Relaxed surfaces of GaSbTi4O12 (Fdd2)

Miller indices refer to the conventional cell with roughly a = 27.6 Å, b = 9.2 Å, c = 5.9 Å. A slab's termination, or an adsorbate's site, needn't be the most stable one. Unless it was free, the lattice is the bulk crystal's, which may come from another functional.

A (310) slab (8 Ga, 96 O, 8 Sb and 32 Ti atoms), relaxed in r2SCAN:
144
Lattice="5.9551 0 0 0 19.5669 0 0 0 27.0724" pbc="T T F"
O 1.48 19.537 7.224
O 4.462 19.535 7.222
O 1.486 6.514 7.342
O 4.467 6.5 7.269
O 1.487 13.048 7.324
O 4.468 13.052 7.324
Ga 5.949 0.03 8.31
O 2.975 4.444 8.449
Ti 3.007 6.468 8.362
Ti 5.925 6.503 8.362
O 0.002 8.558 8.428
O 2.97 8.552 8.426
Ti 0.001 13.041 8.376
Ti 2.977 13.08 8.372
Sb 2.971 19.565 8.383
O 2.976 2.029 8.518
O 5.953 2.05 8.527
O 0 4.473 8.482
O 0.001 11.021 8.481
O 2.973 11.029 8.481
O 2.977 15.088 8.496
O 5.954 15.061 8.527
O 2.976 17.511 8.544
O 5.954 17.488 8.548
Ti 1.463 3.267 8.818
Ti 4.486 3.267 8.846
Ga 1.49 9.767 8.836
Sb 4.459 9.773 8.77
Ti 1.463 16.297 8.843
Ti 4.491 16.298 8.843
O 4.442 0.008 9.836
O 1.491 6.517 9.83
O 4.46 6.522 9.764
O 1.489 13.027 9.85
O 1.521 0.007 9.851
O 4.467 13.025 9.853
O 1.491 3.273 10.63
O 4.464 3.277 10.644
O 1.489 9.76 10.7
O 4.466 9.758 10.672
O 1.481 16.296 10.657
O 4.475 16.296 10.657
Ga 4.473 6.528 11.631
Ti 4.439 0.007 11.682
Ti 1.522 13.025 11.68
Ti 4.437 13.024 11.685
Ti 1.534 19.559 11.71
O 5.953 1.283 11.85
Sb 1.475 6.525 11.76
O 0.001 18.286 11.845
O 2.982 18.317 11.844
O 2.983 1.29 11.852
O 2.982 5.219 11.878
O 5.945 5.208 11.874
O 2.989 7.787 11.911
O 5.939 7.798 11.906
O 0 11.766 11.872
O 2.98 11.756 11.865
O 0.001 14.327 11.861
O 2.978 14.297 11.852
Ti 0.025 3.218 12.021
Ti 2.953 3.284 12.03
Ti 0.034 9.831 12.031
Sb 0 16.296 12.05
Ti 2.959 9.765 12.051
Ga 2.979 16.273 12.064
O 1.491 3.266 13.154
O 4.465 3.261 13.218
O 1.494 9.77 13.225
O 4.465 9.776 13.196
O 1.504 16.319 13.248
O 4.453 16.32 13.25
O 4.472 0.001 13.848
O 1.476 13.018 13.823
O 4.481 13.019 13.824
O 1.487 6.509 13.855
O 4.468 6.505 13.918
O 1.487 19.562 13.876
Ti 5.936 0.006 15.021
Ti 5.931 6.487 15.043
Sb 2.978 13.042 15.023
Ga 0.001 13.065 15.008
Ti 3.012 19.506 15.041
Ti 3.002 6.553 15.052
O 0.011 1.983 15.162
O 2.961 1.972 15.166
O 0.005 4.552 15.195
O 2.968 4.562 15.198
O 0.006 8.481 15.22
O 2.976 8.487 15.223
O 0.004 11.021 15.228
O 2.979 11.051 15.227
O 0 15.041 15.221
O 2.979 15.01 15.211
O 0.002 17.581 15.207
O 2.977 17.572 15.2
Sb 4.453 3.246 15.312
Ga 1.496 3.242 15.441
Ti 1.462 9.763 15.391
Ti 4.512 9.778 15.362
Ti 1.459 16.314 15.387
Ti 4.5 16.312 15.392
O 1.488 0.013 16.401
O 4.466 0.011 16.372
O 1.486 6.494 16.428
O 4.469 6.497 16.442
O 1.497 13.042 16.416
O 4.458 13.042 16.416
O 4.469 3.254 17.242
O 1.465 9.763 17.236
O 4.499 9.764 17.222
O 1.489 16.313 17.219
O 4.466 16.311 17.222
O 1.482 3.248 17.309
Ga 4.468 0.003 18.236
Ti 1.509 6.504 18.227
Ti 1.513 13.04 18.23
Ti 4.44 13.041 18.229
Ti 4.441 6.504 18.254
Sb 1.481 19.565 18.303
O 2.976 7.721 18.545
O 2.976 11.85 18.525
O 5.954 11.827 18.529
O 2.976 14.277 18.545
O 2.979 1.213 18.644
O 5.947 1.218 18.646
O 2.978 5.298 18.59
O 5.953 5.326 18.623
O 5.954 7.742 18.555
O 5.954 14.25 18.576
O 2.978 18.317 18.592
O 5.951 18.309 18.592
Ti 0.03 3.302 18.71
Ti 2.948 3.267 18.711
Sb 5.949 9.773 18.69
Ti 0 16.258 18.701
Ti 2.979 16.297 18.696
Ga 2.972 9.741 18.762
O 4.463 3.256 19.73
O 1.491 16.286 19.749
O 4.465 16.29 19.749
O 1.489 3.271 19.803
O 1.485 9.802 19.85
O 4.458 9.8 19.848

A (100) slab (2 Ga, 24 O, 2 Sb and 8 Ti atoms), relaxed in r2SCAN:
36
Lattice="5.4901 0 0 -2.2604 5.0032 0 0 0 28.0243" pbc="T T F"
O 4.166 0.848 7.332
O 0.157 3.435 7.318
Ti -1.029 2.393 8.281
Ti 0.614 4.948 8.278
O 2.706 1.79 9.038
O -1.184 4.3 9.085
O 0.022 1.754 9.678
O 1.627 4.252 9.676
Ga 1.69 2.454 10.525
Sb -2.226 4.966 10.565
O 1.609 0.74 11.461
O 3.218 3.224 11.469
O 4.349 0.735 11.965
O 0.463 3.242 11.982
Ti 2.741 0.009 12.877
Ti -1.008 2.514 12.859
O 2.826 1.701 13.749
O -1.037 4.224 13.751
O 0.081 1.701 14.276
O 1.708 4.224 14.273
Ti -0.004 0.009 15.148
Ti 1.737 2.514 15.165
O 3.208 3.242 16.042
O 1.604 0.735 16.059
O 4.355 0.74 16.564
O 0.473 3.224 16.556
Ga -1.055 2.454 17.5
Sb 0.52 4.966 17.459
O 2.767 1.754 18.346
O -1.118 4.252 18.348
O 1.561 4.3 18.939
O -0.04 1.79 18.987
Ti 1.716 2.393 19.743
Ti -2.131 4.948 19.746
O 1.421 0.848 20.692
O 2.902 3.435 20.706
